Relaxed structures: β-Al0.25In0.25Ga1.5O3/β-Al1.25In0.25Ga0.5O3 on β-AlIn0.5Ga0.5O3(−201)

Each layer is strained to the substrate's lattice, and an alloy is one ordered cell. In a superlattice, the layers' middles were held while the interfaces relaxed.

A superlattice of the two layers (Al18Ga24In6O72), relaxed in r2SCAN:
120
Lattice="14.9797 0 0 0 3.068 0 5.9161 0 27.7872" pbc="T T T"
In 5.08 0 0.047
Al 9.99 0 -0.001
O 13.266 0 0.955
O 10.95 1.534 0.96
O 3.126 0 1.052
O 8.542 0 1.227
O 0.801 1.534 1.247
O 5.918 1.534 1.171
Ga 14.92 0 1.805
Ga 7.636 1.534 1.756
Ga 11.146 1.534 2.821
Ga 3.334 0 2.917
O 10.305 0 3.392
O 2.51 1.534 3.514
O 7.504 1.534 3.62
O 5.008 0 3.71
O 15.156 0 3.68
O 12.776 1.534 3.669
In 8.595 0 4.704
Ga 13.432 0 4.678
Al 1.102 1.534 4.701
Ga 5.698 1.534 4.684
O 1.745 0 5.671
O 14.436 1.534 5.678
O 6.663 0 5.769
O 9.368 1.534 5.866
O 11.946 0 5.952
O 4.236 1.534 5.966
Ga 3.385 0 6.526
Ga 11.063 1.534 6.485
Ga 14.622 1.534 7.535
Ga 6.828 0 7.634
O 13.773 0 8.094
O 5.989 1.534 8.214
O 10.969 1.534 8.342
O 3.653 0 8.393
O 8.497 0 8.423
O 16.253 1.534 8.377
In 12.069 0 9.396
Ga 16.911 0 9.39
Al 4.579 1.534 9.4
Ga 9.179 1.534 9.401
O 5.219 0 10.374
O 2.931 1.534 10.377
O 10.142 0 10.459
O 12.832 1.534 10.566
O 15.419 0 10.654
O 7.71 1.534 10.656
Ga 6.864 0 11.218
Ga 14.528 1.534 11.171
Ga 3.13 1.534 12.23
Ga 10.315 0 12.317
O 17.259 0 12.789
O 9.474 1.534 12.879
O 14.422 1.534 13.025
O 7.149 0 13.079
O 11.968 0 13.137
O 4.762 1.534 13.072
Ga 5.438 0 14.073
In 15.523 0 14.064
Al 8.091 1.534 14.091
Ga 12.641 1.534 14.121
O 8.771 0 15.047
O 6.445 1.534 15.057
O 13.611 0 15.187
O 16.301 1.534 15.216
O 3.927 0 15.333
O 11.12 1.534 15.352
Al 10.361 0 15.846
Ga 17.997 1.534 15.811
Ga 6.635 1.534 16.91
Al 13.789 0 16.982
O 5.76 0 17.434
O 13.004 1.534 17.455
O 10.584 0 17.645
O 8.269 1.534 17.742
O 17.807 1.534 17.664
O 15.378 0 17.779
Al 11.58 1.534 18.648
In 3.993 0 18.672
Al 8.957 0 18.657
Al 16.09 1.534 18.683
O 12.277 0 19.594
O 9.922 1.534 19.602
O 17.036 0 19.735
O 4.836 1.534 19.783
O 7.485 0 19.871
O 14.653 1.534 19.896
Ga 6.554 1.534 20.346
Al 13.882 0 20.388
Al 17.258 0 21.529
Ga 10.124 1.534 21.46
O 9.256 0 21.994
O 16.488 1.534 22.018
O 14.074 0 22.194
O 6.328 1.534 22.206
O 18.856 0 22.326
O 11.757 1.534 22.297
In 7.484 0 23.242
Al 12.444 0 23.206
Al 15.068 1.534 23.212
Al 19.573 1.534 23.227
O 15.767 0 24.154
O 13.412 1.534 24.165
O 5.544 0 24.307
O 8.336 1.534 24.348
O 10.977 0 24.43
O 18.142 1.534 24.466
Ga 10.053 1.534 24.921
Al 17.366 0 24.958
Ga 13.603 1.534 26.028
Al 5.765 0 26.107
O 12.736 0 26.562
O 19.973 1.534 26.613
O 17.546 0 26.769
O 9.842 1.534 26.783
O 7.376 0 26.879
O 15.233 1.534 26.867
Al 8.1 1.534 27.775
Al 18.524 1.534 27.781
